Relaxed structures: amorphous SiO2/HfO2 with an oxide layer of 75% Gd and 25% Al

Each slab has the added oxide between SiO2 below and HfO2 above. Learned potentials melted, quenched and relaxed it. DFT then relaxed only its middle, for up to 12 steps.

A slab (Al2Gd6Hf24O108Si24), relaxed in r2SCAN:
164
Lattice="10.5 0 0 0 10.5 0 0 0 29" pbc="T T F"
O 2.996 5.014 5.006
O 5.246 6.572 5.346
O 5.366 3.873 5.407
Si 4.455 5.193 5.709
O 7.318 8.254 5.941
O 0.257 4.085 5.97
O 7.016 1.911 6.145
Si 1.819 4.564 6.073
O 10.146 8.079 6.295
Si 5.887 7.631 6.431
O 3.101 0.407 6.527
O 2.465 3.141 6.594
Si 5.922 2.995 6.667
O 1.563 6.036 6.737
O 4.772 8.794 6.684
Si 8.675 8.676 6.779
O 8.685 10.321 6.828
O 2.119 8.527 7.113
Si 8.118 1.306 7.179
Si 0.922 7.451 7.176
Si 3.167 1.871 7.275
O 9.255 2.443 7.29
Si 3.418 9.474 7.26
O 4.739 2.2 7.423
Si 10.026 3.853 7.423
O 4.248 5.209 7.366
O 6.521 4.073 7.758
O 9.201 5.213 7.824
O 6.17 6.789 7.804
O 8.483 7.932 8.204
Si 5.619 5.339 8.277
O 7.323 1.287 8.594
O 0.644 3.569 8.577
O 2.486 1.594 8.73
Si 9.276 6.598 8.723
O 0.328 7.123 8.669
O 3.622 9.763 8.863
Si 2.742 0.316 9.73
O 9.13 10.102 9.71
Si 7.638 0.3 9.809
O 5.377 5.214 9.866
O 6.488 9.671 9.938
O 1.326 10.088 10.149
O 10.414 1.744 10.239
Si 0.425 3.259 10.185
O 8.709 6.369 10.176
Si 10.397 0.191 10.556
O 9.677 4.093 10.823
O 6.364 7.265 10.995
O 3.507 0.695 11.091
O 7.71 1.092 11.234
O 1.706 3.434 11.152
Si 5.904 5.768 11.312
Si 6.296 8.807 11.297
Si 8.812 5.322 11.391
O 7.259 4.924 11.769
O 4.854 9.056 12.003
O 9.954 10.473 12.153
O 7.52 9.218 12.308
Si 8.33 0.121 12.391
O 4.855 5.724 12.534
Si 4.064 10.484 12.453
O 9.514 6.108 12.597
Si 1.697 3.619 12.812
O 5.23 0.945 13.035
O 1.453 5.245 12.971
O 2.98 9.855 13.429
O 0.497 2.757 13.468
O 3.121 3.288 13.492
Si 0.342 6.292 13.519
O 1.081 7.738 13.604
Gd 3.308 7.63 13.72
O 8.119 0.809 13.819
Gd 5.043 3.963 13.984
Al 6.392 0.871 14.306
Gd 10.328 1.13 14.691
O 6.361 2.423 15.036
O 10.336 6.076 15.039
O 6.352 9.818 15.188
O 2.519 6.31 15.4
O 9.612 9.339 15.667
O 4.309 0.752 15.85
O 4.915 5.094 15.826
O 3.932 8.535 15.754
O 7.678 4.624 15.929
Si 4.914 9.772 16.016
Gd 0.801 7.852 16.099
O 1.278 1.479 16.233
O 9.109 2.333 16.283
Al 7.407 2.921 16.302
O 7.1 7.282 16.412
Hf 7.912 9.072 16.596
Gd 9.775 4.765 16.654
Hf 3.16 5.404 16.966
Hf 2.958 1.549 17.067
Hf 6.409 5.662 17.147
O 7.778 0.423 17.415
O 3.856 3.37 17.452
O 1.346 4.261 17.454
O 5.496 9.538 17.536
O 9.987 6.836 17.593
O 6.674 3.299 17.883
O 2.239 7.119 17.9
O 4.67 6.492 17.972
O 2.948 10.223 18.029
Hf 9.376 1.362 18.205
O 0.158 10.309 18.211
Hf 4.042 8.391 18.449
O 9.523 3.435 18.627
O 8.018 8.634 18.66
O 7.826 5.524 18.834
O 2.456 1.993 19.125
Hf 0.951 3.57 19.307
Hf 9.047 7.11 19.29
Gd 6.617 10.4 19.38
Hf 4.17 3.328 19.454
Hf 1.563 10.422 19.525
O 2.659 4.85 19.62
O 7.999 1.655 19.662
Hf 7.469 3.595 19.659
Hf 1.809 6.768 19.84
O 2.589 8.613 19.93
O 0.224 1.619 19.988
O 5.235 1.715 19.965
O 5.571 4.636 19.956
O 0.145 5.395 19.988
O 0.128 8.229 20.003
O 5.255 8.672 19.974
O 3.76 3.333 21.599
O 9.011 3.332 21.591
O 3.773 6.843 21.596
O 9.024 6.843 21.587
O 3.759 10.354 21.601
O 9.01 10.354 21.59
O 1.04 3.338 21.797
O 6.289 3.338 21.796
O 1.051 6.841 21.787
O 6.299 6.842 21.784
O 1.04 10.345 21.797
O 6.288 10.345 21.796
Hf 5.172 1.592 22.087
Hf 10.424 1.591 22.08
Hf 5.184 5.091 22.078
Hf 10.436 5.089 22.073
Hf 5.184 8.592 22.08
Hf 10.436 8.592 22.072
Hf 2.515 3.338 23.187
Hf 7.767 3.338 23.18
Hf 2.522 6.84 23.18
Hf 7.773 6.841 23.172
Hf 2.514 10.342 23.188
Hf 7.767 10.343 23.179
O 9.068 5.09 23.542
O 9.069 8.594 23.541
O 1.366 1.591 23.61
O 3.81 1.593 23.569
O 6.619 1.593 23.608
O 9.06 1.593 23.559
O 1.377 5.094 23.604
O 3.818 5.09 23.551
O 6.628 5.096 23.6
O 1.376 8.588 23.603
O 3.818 8.594 23.552
O 6.63 8.589 23.602

A slab (Al2Gd6Hf24O108Si24), relaxed in r2SCAN:
164
Lattice="10.5 0 0 0 10.5 0 0 0 29" pbc="T T F"
O 10.183 8.895 5.126
O 0.717 1.18 5.349
O 9.416 6.224 5.397
O 10.373 3.712 5.475
O 7.665 4.291 5.747
O 4.187 0.811 5.844
Si 0.645 10.102 5.821
O 5.076 3.48 5.889
Si 9.2 7.764 5.892
O 7.568 8.087 5.946
O 2.51 2.918 6.026
O 2.205 9.547 5.977
Si 9.216 4.729 6.051
Si 0.905 2.618 6.152
O 4.89 8.663 6.299
Si 3.995 2.358 6.418
Si 6.223 4.49 6.495
O 5.842 6.102 6.456
Si 3.746 9.859 6.517
Si 6.169 7.696 6.755
O 10.27 10.38 7.154
O 9.73 7.758 7.427
O 9.373 4.705 7.681
O 0.59 2.769 7.772
O 4.166 2.169 8.038
O 6.368 3.982 8.022
O 3.679 10.112 8.137
Si 9.988 9.17 8.168
O 6.127 0.39 8.319
O 6.428 7.874 8.378
Si 10.389 3.931 8.694
Si 4.596 0.791 8.8
O 0.977 9.071 8.788
O 8.571 9.499 8.845
O 8.354 1.502 9.097
Si 7.506 0.142 9.202
O 1.006 4.902 9.36
Si 6.167 4.142 9.623
O 4.342 7.126 9.668
Si 5.952 7.152 9.71
O 9.644 3.463 10.012
O 6.529 5.676 9.998
O 4.683 3.846 10.182
O 4.162 1.217 10.304
Si 8.5 2.437 10.403
O 7.084 3.185 10.547
Si 1.076 9.057 10.475
O 7.152 10.426 10.768
Si 1.502 4.768 10.901
O 0.555 0.06 10.987
Si 3.848 2.695 10.977
O 2.351 3.366 11.032
Si 3.5 7.27 11.047
O 6.566 7.954 10.965
O 2.639 8.686 10.966
O 2.413 6.068 11.192
O 0.269 8.013 11.366
O 8.98 1.671 11.727
Si 6.625 9.344 11.85
O 0.387 4.765 12.077
Si 10.183 0.695 12.232
O 4.407 7.152 12.345
O 5.257 9.866 12.415
O 4.23 2.484 12.53
O 8.231 5.188 12.615
Gd 6.533 6.55 12.99
O 0.665 1.643 13.132
O 7.483 8.725 13.102
Si 9.756 5.227 13.153
Gd 1.494 7.891 13.261
O 9.631 10.138 13.302
O 2.268 10.098 13.743
Gd 4.371 0.63 13.809
O 10.186 6.7 13.794
O 5.657 4.793 13.927
Gd 3.653 4.087 14.046
O 2.567 6.002 14.15
Si 1.411 0.857 14.338
Al 8.454 9.451 14.426
O 9.641 4.422 14.561
O 2.563 1.937 14.846
Gd 7.449 3.921 14.807
O 6.402 2.005 14.863
O 7.565 6.455 15.189
O 7.186 10.141 15.431
O 9.538 8.61 15.571
O 0.576 0.472 15.669
Hf 9.665 6.465 15.827
O 1.781 8.139 15.864
Si 6.306 0.861 16.04
Hf 2.709 6.419 16.049
O 4.664 0.636 16.08
O 4.668 6.741 16.151
O 3.572 3.874 16.272
O 0.902 5.557 16.319
Al 6.296 6.308 16.386
O 6.317 4.534 16.833
Hf 0.503 9.356 16.845
Hf 2.843 1.859 16.933
O 8.999 5.035 17.093
O 6.794 1.289 17.528
O 2.44 10.464 17.608
O 10.118 7.458 17.778
O 1.149 2.431 17.948
Hf 4.628 4.305 17.995
O 2.958 5.599 18.039
O 6.776 6.669 18.029
Gd 0.583 4.579 18.227
O 4.083 2.466 18.364
Hf 7.83 4.722 18.618
O 10.07 10.017 18.551
O 9.279 3.313 19.047
O 6.262 3.584 19.227
O 4.379 8.435 19.333
Hf 10.105 1.457 19.397
Hf 6.37 1.61 19.433
O 1.695 8.473 19.383
Hf 2.98 10.074 19.439
Hf 2.937 6.871 19.601
Hf 6.259 7.635 19.637
Hf 9.789 8.119 19.58
O 7.93 8.659 19.688
O 4.803 5.906 19.93
O 4.804 0.472 19.996
O 8.212 0.935 19.997
O 1.236 5.844 20.023
O 8.35 6.022 19.999
O 1.347 0.639 20.091
O 3.009 1.919 21.634
O 6.508 1.917 21.634
O 10.015 1.921 21.636
O 3.007 7.169 21.632
O 6.512 7.165 21.63
O 10.019 7.171 21.633
O 3.006 4.641 21.831
O 6.508 4.639 21.827
O 10.009 4.642 21.827
O 3.01 9.892 21.833
O 6.509 9.889 21.828
O 10.011 9.892 21.832
Hf 1.26 0.507 22.12
Hf 4.758 0.505 22.119
Hf 8.258 0.504 22.119
Hf 1.258 5.758 22.116
Hf 4.756 5.754 22.112
Hf 8.257 5.754 22.115
Hf 3.005 3.169 23.219
Hf 6.506 3.167 23.219
Hf 10.008 3.171 23.219
Hf 3.009 8.418 23.219
Hf 6.509 8.415 23.217
Hf 10.012 8.42 23.221
O 1.259 1.877 23.592
O 4.757 1.872 23.592
O 8.255 1.872 23.59
O 1.255 4.319 23.646
O 4.757 4.313 23.64
O 8.257 4.315 23.642
O 1.259 7.125 23.593
O 4.76 7.12 23.586
O 8.26 7.122 23.586
O 1.261 9.567 23.649
O 4.761 9.562 23.644
O 8.257 9.564 23.645

A slab (Al2Gd6Hf24O108Si24), relaxed in r2SCAN:
164
Lattice="10.5 0 0 0 10.5 0 0 0 29" pbc="T T F"
O 1.71 0.561 5.173
O 2.025 3.406 5.3
O 8.828 3.955 5.612
O 2.77 6.049 5.563
O 9.518 6.581 5.553
O 10.242 9.147 5.647
O 4.935 7.755 5.676
O 2.35 8.626 5.681
Si 1.447 2 5.894
O 10.325 1.927 6.017
Si 1.227 9.735 6.016
O 7.623 1.511 6.121
Si 3.375 7.465 6.131
O 7.717 8.217 6.227
Si 2.111 4.739 6.277
Si 9.323 7.994 6.335
Si 8.882 2.516 6.388
Si 9.522 5.212 6.395
Si 6.15 8.318 6.647
O 5.924 9.937 6.74
O 0.576 4.932 6.775
Si 6.875 0.625 7.288
O 2.175 1.933 7.351
O 3.033 4.495 7.572
O 1.116 10.161 7.606
O 8.635 5.38 7.763
O 3.365 7.484 7.756
O 9.944 7.774 7.841
O 8.842 2.826 7.986
O 5.944 7.46 8.027
O 8.086 10.448 8.133
O 5.98 1.523 8.28
Si 1.67 0.915 8.503
Si 8.258 4.146 8.738
Si 4.543 7.228 8.846
O 6.67 3.954 8.961
O 0.093 1.319 9.064
Si 3.513 4.489 9.067
Si 9.069 0.669 9.298
Si 9.992 8.313 9.416
O 4.364 5.742 9.458
Si 6.504 2.332 9.612
O 2.381 0.297 9.833
O 4.612 8.329 9.949
O 7.977 1.665 10.045
O 9.39 9.728 10
O 8.956 4.543 10.145
O 1.004 8.468 10.067
O 3.163 3.476 10.165
O 9.123 7.238 10.22
O 5.453 2.276 10.765
Si 1.841 9.629 10.914
Si 8.63 5.892 11.027
O 7.033 5.991 11.247
Al 4.274 3.19 11.646
Si 4.558 8.45 11.567
O 2.994 8.846 11.688
O 5.557 9.609 11.969
O 0.968 10.185 12.206
O 5.091 4.518 12.327
O 4.848 7.057 12.29
O 9.499 6.04 12.351
Si 5.962 5.852 12.528
O 3.174 2.49 12.796
Gd 9.653 8.357 12.887
O 7.944 9.448 13.028
O 0.686 3.795 13.211
Si 6.417 9.865 13.359
O 6.12 0.883 13.748
Si 1.923 2.999 13.779
O 6.823 6.01 13.859
Si 1.471 10.404 13.862
O 2.996 10.012 14.141
O 1.387 1.486 14.305
Gd 9.633 4.861 14.309
O 5.848 8.798 14.473
O 0.399 9.369 14.558
O 9.293 7.064 14.707
Gd 4.396 1.51 14.769
O 2.714 3.853 14.946
O 1.977 7.349 15.406
Gd 7.074 7.386 15.635
Gd 3.891 8.511 15.62
O 8.173 4.056 15.686
Al 2.569 5.587 15.665
O 4.339 6.234 15.716
O 5.705 2.987 15.808
O 0.662 5.433 16.001
Hf 0.091 7.683 16.055
Si 7.287 2.819 16.223
O 4.526 0.056 16.314
O 8.016 1.393 16.26
O 8.584 8.905 16.324
Gd 5.047 4.735 17.23
O 2.822 5.123 17.443
O 5.839 8.503 17.538
Hf 8.389 10.386 17.582
O 6.801 6.119 17.746
O 0.217 8.768 17.747
O 7.055 3.362 17.814
O 9.83 6.403 17.905
O 2.992 8.855 17.906
O 9.909 3.73 18.011
O 10.181 0.811 18.051
Hf 0.986 5.022 18.12
O 2.98 1.007 18.159
Hf 4.768 10.241 18.238
O 6.561 0.635 18.251
Hf 8.323 4.919 18.456
Hf 1.406 10.228 18.521
O 4.769 3.405 19.081
O 8.257 8.798 19.131
Hf 6.439 7.618 19.282
O 1.454 3.508 19.384
Hf 6.583 2.236 19.518
Hf 10.005 2.309 19.497
Hf 9.988 7.767 19.467
Hf 3.131 2.409 19.561
Hf 3.152 7.662 19.573
O 1.316 6.323 19.713
O 4.735 6.343 19.766
O 4.797 8.854 19.819
O 8.362 1.089 19.928
O 8.249 3.595 19.943
O 1.242 1.089 20.038
O 4.796 1.067 20.013
O 8.29 6.347 19.96
O 1.323 8.872 19.974
O 3.041 2.216 21.598
O 6.542 2.224 21.604
O 10.035 2.22 21.593
O 3.05 7.465 21.594
O 6.557 7.472 21.598
O 10.04 7.466 21.589
O 3.046 4.938 21.794
O 6.545 4.944 21.801
O 10.045 4.938 21.79
O 3.048 10.189 21.786
O 6.546 10.193 21.793
O 10.043 10.193 21.783
Hf 1.294 0.805 22.072
Hf 4.797 0.808 22.084
Hf 8.294 0.812 22.078
Hf 1.296 6.051 22.076
Hf 4.797 6.056 22.083
Hf 8.299 6.059 22.08
Hf 3.042 3.467 23.186
Hf 6.543 3.473 23.19
Hf 10.042 3.468 23.182
Hf 3.048 8.719 23.176
Hf 6.551 8.721 23.182
Hf 10.046 8.72 23.172
O 1.287 2.171 23.547
O 1.296 7.423 23.542
O 4.789 2.174 23.56
O 8.295 2.178 23.556
O 1.293 4.614 23.61
O 4.79 4.617 23.614
O 8.296 4.622 23.611
O 4.801 7.424 23.553
O 8.306 7.428 23.555
O 1.297 9.865 23.597
O 4.796 9.865 23.606
O 8.299 9.871 23.604

A slab (Al2Gd6Hf24O108Si24), relaxed in r2SCAN:
164
Lattice="10.5 0 0 0 10.5 0 0 0 29" pbc="T T F"
O 8.546 9.016 5.1
O 9.991 1.163 5.297
O 8.214 6.169 5.33
O 1.482 3.083 5.726
O 9.409 3.753 5.743
O 6.736 4.058 5.926
Si 7.879 7.685 5.864
Si 9.007 10.452 5.852
O 2.165 5.665 6.009
O 6.249 7.796 6.019
O 7.59 0.715 6.069
Si 10.462 2.546 6.086
Si 8.198 4.75 6.173
O 4.088 3.887 6.346
O 3.49 7.952 6.313
Si 2.477 4.132 6.494
O 5.176 10.099 6.535
Si 4.969 8.501 6.757
Si 2.273 7.023 6.907
Si 5.566 3.624 6.974
O 0.841 7.789 6.956
Si 6.334 0.602 7.087
O 9.816 9.944 7.177
O 5.664 2.043 7.287
O 8.616 7.689 7.301
O 10.492 2.224 7.669
Si 10.016 8.405 7.678
O 8.33 4.993 7.79
O 2.137 4.033 8.078
O 4.992 8.235 8.346
O 5.89 4.426 8.373
O 2.608 6.528 8.432
O 6.987 0.029 8.452
O 1.261 0.239 8.995
Si 0.248 1.49 9.043
Si 7.31 4.896 9.054
O 0.059 8.358 9.182
Si 2.287 5.171 9.303
O 9.285 1.023 9.482
Si 7.967 0.174 9.707
O 2.683 8.764 9.664
Si 4.297 8.78 9.779
Si 1.221 9.342 9.801
O 7.35 3.484 9.943
O 0.796 5.14 9.97
O 0.839 2.498 10.112
O 7.547 6.095 10.058
O 8.388 9.211 10.182
O 4.616 10.28 10.388
O 3.237 4.946 10.632
Si 0.494 3.851 10.917
O 4.65 7.739 10.923
O 7.311 0.991 10.952
Si 6.711 2.531 11.043
O 5.142 2.23 11.17
O 9.438 3.892 11.286
O 0.52 9.457 11.267
Si 9.48 8.86 11.351
O 9.479 7.237 11.525
Si 8.009 6.542 11.56
Si 4.518 0.781 11.709
O 6.925 7.602 12.057
O 1.337 3.724 12.242
O 3.05 1.141 12.278
Si 3.509 5.172 12.313
O 5.11 5.621 12.284
Si 5.365 7.217 12.271
O 7.341 2.933 12.512
Si 8.643 3.963 12.69
O 7.997 5.415 12.695
O 8.893 9.448 12.704
O 5.446 0.188 12.94
Al 2.34 2.566 13.021
O 2.744 6.369 13.064
O 3.57 3.827 13.339
Gd 7.89 0.792 13.419
O 4.989 7.946 13.656
O 9.508 3.438 13.889
Al 5.432 9.526 14.341
Gd 9.894 8.371 14.516
O 9.681 0.426 14.574
O 1.666 2.235 14.638
O 7.04 9.939 14.972
O 9.027 6.489 15.108
Gd 3.059 7.359 15.105
O 4.093 9.459 15.423
Hf 10.207 2.403 15.459
O 1.365 8.738 15.467
O 8.1 2.029 15.626
Hf 3.497 3.795 15.611
O 5.221 4.496 15.73
Gd 2.563 0.389 15.808
O 2.169 5.365 15.808
O 4.198 1.963 15.998
Hf 8.446 0.061 16.397
O 9.204 8.715 16.605
Gd 6.277 2.828 16.743
O 10.437 0.853 16.761
Hf 8.541 6.324 16.953
O 0.505 3.35 17.162
O 8.114 4.438 17.542
Hf 1.471 5.27 17.719
O 2.39 7.204 17.694
O 6.953 7.28 17.674
O 7.222 0.661 17.794
O 3.145 3.972 17.773
O 2.163 0.173 17.939
O 10.313 6.461 17.873
Gd 0.622 8.775 17.863
Hf 0.399 1.688 18.597
O 5.86 3.777 18.714
O 9.855 10.375 18.972
O 9.271 2.442 19.282
Hf 6.218 7.39 19.432
O 4.465 8.819 19.381
O 4.258 1.87 19.472
Hf 7.741 3.846 19.483
Hf 4.049 3.862 19.528
O 4.64 6.05 19.55
Hf 3.315 0.196 19.613
Hf 8.043 0.403 19.627
Hf 3.081 7.325 19.592
O 2.013 5.468 19.76
O 1.735 1.789 20.039
O 1.858 8.973 20.001
O 7.128 9.129 20.048
O 7.223 5.701 20.09
O 7.005 2.039 20.166
O 3.11 0.3 21.683
O 8.362 0.302 21.691
O 3.109 3.804 21.684
O 8.359 3.805 21.691
O 3.111 7.303 21.683
O 8.362 7.301 21.69
O 0.583 0.307 21.882
O 5.834 0.309 21.882
O 0.581 3.807 21.88
O 5.834 3.808 21.883
O 0.584 7.306 21.881
O 5.835 7.308 21.884
Hf 1.697 2.058 22.167
Hf 6.949 2.058 22.174
Hf 1.698 5.557 22.168
Hf 6.949 5.558 22.176
Hf 1.699 9.057 22.168
Hf 6.95 9.058 22.175
Hf 4.361 0.306 23.268
Hf 9.614 0.306 23.275
Hf 4.362 3.807 23.268
Hf 9.614 3.806 23.274
Hf 4.362 7.307 23.269
Hf 9.614 7.306 23.273
O 3.067 2.055 23.638
O 8.318 2.058 23.647
O 3.069 5.558 23.639
O 8.319 5.558 23.65
O 3.068 9.055 23.641
O 8.32 9.054 23.648
O 0.26 2.058 23.695
O 5.508 2.057 23.696
O 0.262 5.556 23.694
O 5.509 5.556 23.697
O 0.261 9.058 23.694
O 5.508 9.059 23.695

A slab (Al2Gd6Hf24O108Si24), relaxed in r2SCAN:
164
Lattice="10.5 0 0 0 10.5 0 0 0 29" pbc="T T F"
O 1.194 2.421 5.214
O 9.444 0.815 5.574
O 3.773 2.955 5.639
O 1.853 4.984 5.597
O 1.628 7.661 5.692
O 5.391 8.342 5.848
Si 2.246 3.444 5.932
O 3.962 6.274 5.918
O 7.312 9.922 5.873
O 5.031 0.62 5.988
Si 0.433 1.247 6.036
O 1.341 10.381 5.993
O 9.752 8.802 6.162
Si 2.404 6.354 6.287
O 6.418 5.698 6.419
Si 0.856 8.887 6.43
Si 8.786 10.09 6.426
Si 4.861 2.137 6.546
Si 5.823 9.786 6.462
O 6.269 3.005 6.558
Si 5.295 6.881 6.562
Si 6.443 4.4 7.411
O 0.125 1.775 7.539
O 2.088 3.343 7.531
O 2.34 6.485 7.916
O 1.108 8.76 8.028
O 8.699 10.322 8.041
O 4.353 1.982 8.098
O 5.719 9.681 8.09
O 5.27 7.155 8.164
O 5.158 4.375 8.407
O 7.704 4.504 8.442
Si 0.986 2.712 8.519
Si 1.553 7.498 8.929
Si 5.941 8.342 9.019
O 0.121 3.906 9.167
O 7.544 8.21 9.202
Si 4.498 3.142 9.311
Si 8.438 9.565 9.419
O 1.569 1.634 9.562
O 0.462 6.557 9.637
O 2.566 8.053 10.049
Si 7.58 4.858 10.054
O 3.238 3.856 10.173
Si 0.122 5.111 10.245
O 9.814 9.165 10.154
O 7.58 0.003 10.408
O 5.151 8.52 10.415
O 3.432 0.04 10.538
O 5.199 2.422 10.59
O 6.623 6.013 10.624
O 7.385 3.471 10.822
O 9.097 5.23 10.771
Si 3.623 8.968 10.831
Si 2.11 0.92 10.895
O 1.103 4.624 11.464
Si 2.478 3.732 11.639
O 1.192 10.308 11.582
Si 10.334 9.454 11.668
O 2.197 2.155 11.934
Si 7.705 0.018 12.04
Si 5.802 2.242 12.114
O 7.301 1.539 12.43
Gd 6.138 7.321 12.377
O 0.07 8.07 12.407
O 3.674 8.478 12.36
O 9.285 10.438 12.415
Gd 8.201 3.956 12.737
O 6.932 9.284 12.692
O 4.822 1.14 12.764
O 3.147 4.185 13.052
O 6.026 3.502 13.175
O 7.631 6.032 13.464
Si 3.539 8.358 13.996
Al 0.478 7.901 14.058
O 4.848 7.443 14.311
O 2.184 7.521 14.331
Al 4.577 0.746 14.425
Si 3.121 3.725 14.655
O 3.623 9.816 14.653
O 10.285 6.467 14.818
O 3.884 2.31 15.001
O 8.429 3.934 15.001
O 0.113 9.307 14.989
O 1.587 3.783 15.229
Hf 8.372 6.174 15.231
O 6.096 0.751 15.39
O 4.026 4.799 15.514
Gd 5.999 3.342 15.553
O 7.488 8.004 15.593
Gd 1.733 6.01 16.144
O 8.925 0.567 16.331
Gd 10.075 3.158 16.281
Hf 7.3 9.898 16.291
O 6.949 5.375 16.522
Gd 5.336 7.098 16.474
Hf 10.401 9.697 16.822
O 3.253 7.54 16.975
O 10.498 5.041 17.263
O 0.573 7.722 17.28
O 5.861 9.181 17.538
O 6.029 2.956 17.752
O 1.681 10.057 17.791
O 0.5 1.969 17.857
O 8.772 9.017 17.909
O 5.292 5.879 18.415
O 8.654 3.309 18.451
Hf 7.165 4.727 18.482
Hf 2.105 8.174 18.453
Hf 2.26 1.408 18.669
O 2.159 5.985 18.807
O 4.017 0.487 18.931
O 3.369 3.075 19.117
O 8.527 6.037 19.073
Hf 10.491 5.763 19.163
Hf 5.182 2.302 19.425
Hf 5.278 9.404 19.449
Hf 9.87 2.203 19.584
Hf 3.924 5.828 19.71
O 3.819 7.865 19.706
O 8.969 0.433 19.764
O 0.459 7.762 19.921
Hf 8.796 9.009 19.872
O 0.497 4.042 20.036
O 6.824 8.2 19.998
O 6.22 0.618 20.068
O 1.119 0.961 20.123
O 6.074 4.08 20.097
O 4.89 2.426 21.673
O 10.14 2.427 21.672
O 4.889 5.929 21.672
O 10.139 5.929 21.67
O 4.889 9.427 21.671
O 10.139 9.429 21.67
O 2.168 2.42 21.868
O 7.418 2.421 21.869
O 2.168 5.919 21.867
O 7.418 5.919 21.87
O 2.168 9.42 21.867
O 7.418 9.42 21.867
Hf 1.054 0.67 22.156
Hf 6.305 0.67 22.155
Hf 1.055 4.17 22.156
Hf 6.305 4.172 22.157
Hf 1.056 7.67 22.154
Hf 6.305 7.67 22.156
Hf 3.641 2.419 23.258
Hf 8.892 2.421 23.257
Hf 3.64 5.92 23.257
Hf 8.891 5.92 23.256
Hf 3.641 9.419 23.256
Hf 8.891 9.42 23.256
O 4.936 0.672 23.628
O 10.187 0.675 23.629
O 4.936 4.174 23.628
O 10.187 4.176 23.626
O 4.936 7.675 23.629
O 10.187 7.675 23.627
O 2.496 0.669 23.682
O 7.746 0.67 23.68
O 2.495 4.169 23.682
O 7.746 4.17 23.684
O 2.495 7.669 23.68
O 7.746 7.67 23.681

A slab (Al2Gd6Hf24O108Si24), relaxed in r2SCAN:
164
Lattice="10.5 0 0 0 10.5 0 0 0 29" pbc="T T F"
O 4.05 3.231 5.304
O 6.595 4.036 5.377
O 1.349 4.02 5.557
O 7.47 6.649 5.568
O 6.12 1.372 5.714
O 5.039 7.69 5.723
O 3.249 5.728 5.787
Si 5.555 2.891 5.889
O 6.96 9.418 5.924
Si 2.902 4.169 6.037
O 9.084 4.483 5.976
Si 7.578 5.099 6.141
Si 6.583 7.89 6.204
O 8.576 0.774 6.396
Si 0.034 3.964 6.541
Si 3.808 7.034 6.551
Si 7.029 0.372 6.65
O 2.605 8.134 6.661
O 0.008 2.388 6.929
O 0.534 10.145 6.893
Si 9.966 0.881 7.206
O 5.448 2.96 7.496
Si 1.488 8.949 7.547
O 2.979 3.756 7.628
O 0.316 5.029 7.733
O 6.995 5.216 7.677
O 6.71 7.757 7.828
O 4.504 6.445 7.925
O 0.514 7.755 8.103
O 6.599 0.377 8.275
Si 6.077 6.374 8.395
Si 4.164 3.02 8.453
O 2.411 9.719 8.633
O 9.461 0.794 8.735
Si 0.559 6.25 8.744
O 3.743 1.508 8.861
Si 7.99 0.146 9.304
Si 2.608 0.584 9.568
O 1.939 6.005 9.564
O 9.771 6.239 9.732
O 1.293 1.582 9.78
O 4.693 3.875 9.769
O 8.25 9.151 9.874
O 6.198 6.112 9.988
O 7.356 3.817 10.393
O 7.514 1.006 10.586
Si 5.916 4.575 10.558
O 3.097 0.114 10.993
O 9.908 3.226 11.101
Si 2.325 6.359 11.102
Gd 8.963 7.54 11.061
Si 0.577 2.04 11.169
O 3.647 7.229 11.26
Si 8.412 3.604 11.614
O 1.017 7.293 11.605
O 10.296 0.741 11.745
Gd 4.168 9.167 12.033
O 5.634 4.721 12.149
O 2.307 5.058 12.062
Si 7.231 1 12.158
O 1.74 2.507 12.203
O 5.791 0.539 12.637
O 7.812 2.464 12.623
O 8.192 4.964 12.579
O 10.053 8.866 12.779
Si 2.087 3.828 13.101
Si 0.976 8.048 13.064
O 8.182 10.488 13.095
Si 9.831 10.475 13.085
Si 6.678 5.121 13.346
O 2.207 9.059 13.276
O 6.642 6.749 13.622
O 0.735 4.041 14.002
O 3.378 3.664 14.059
O 5.038 8.882 14.085
O 0.626 6.98 14.178
O 0.071 0.494 14.386
O 6.314 4.323 14.713
Si 5.756 7.592 14.744
Gd 6.371 0.138 14.967
Al 0.455 5.482 15.02
Gd 2.459 0.048 15.115
O 4.552 1.391 15.235
O 4.64 6.582 15.315
Gd 10.027 2.567 15.591
Hf 4.613 3.286 15.56
O 7.843 1.553 15.735
O 9.494 4.878 15.746
O 6.755 8.271 15.844
O 2.001 5.526 15.931
Al 3.056 6.934 15.927
O 1.659 1.824 15.975
O 2.366 8.527 16.006
Gd 7.683 4.976 17.115
O 6.053 3.208 17.227
O 3.521 3.501 17.389
O 6.111 10.467 17.382
O 3.342 0.011 17.576
O 8.812 3.108 17.555
O 8.449 7.032 17.626
O 8.644 10.347 17.64
O 0.886 3.479 17.7
O 3.393 6.865 17.693
O 0.878 10.394 17.665
Hf 7.388 1.608 17.771
O 0.843 6.939 17.767
Hf 7.428 8.757 17.79
Hf 1.984 1.671 17.954
Hf 1.944 5.179 18.024
Hf 1.949 8.7 18.051
O 5.8 5.303 18.752
O 5.778 8.49 18.924
Hf 4.81 3.44 19
Hf 4.716 10.461 19.007
Hf 9.835 6.892 19.144
O 5.844 1.681 19.24
Hf 9.946 3.439 19.208
Hf 4.671 6.835 19.216
Hf 9.947 10.42 19.182
O 0.56 1.664 19.409
O 3.362 1.755 19.522
O 8.572 5.084 19.47
O 0.565 5.186 19.495
O 0.486 8.67 19.476
O 8.525 1.625 19.589
O 3.336 5.088 19.586
O 3.316 8.716 19.585
O 8.476 8.679 19.604
O 4.448 3.409 21.24
O 9.697 3.41 21.235
O 4.446 6.907 21.234
O 9.695 6.908 21.228
O 4.451 10.412 21.239
O 9.699 10.413 21.233
O 1.918 3.41 21.434
O 7.167 3.407 21.433
O 1.914 6.91 21.423
O 7.165 6.909 21.422
O 1.921 10.412 21.433
O 7.168 10.408 21.43
Hf 3.034 1.661 21.724
Hf 8.283 1.659 21.717
Hf 3.031 5.161 21.718
Hf 8.281 5.159 21.712
Hf 3.032 8.659 21.715
Hf 8.281 8.658 21.71
Hf 0.443 3.409 22.823
Hf 5.695 3.408 22.825
Hf 0.443 6.909 22.815
Hf 5.695 6.907 22.818
Hf 0.445 10.408 22.82
Hf 5.696 10.406 22.824
O 1.588 1.66 23.247
O 4.397 1.662 23.204
O 6.84 1.656 23.244
O 9.646 1.661 23.195
O 1.587 5.162 23.241
O 4.396 5.162 23.195
O 6.84 5.16 23.239
O 9.644 5.164 23.191
O 1.589 8.656 23.24
O 4.398 8.657 23.19
O 6.841 8.655 23.24
O 9.647 8.66 23.185
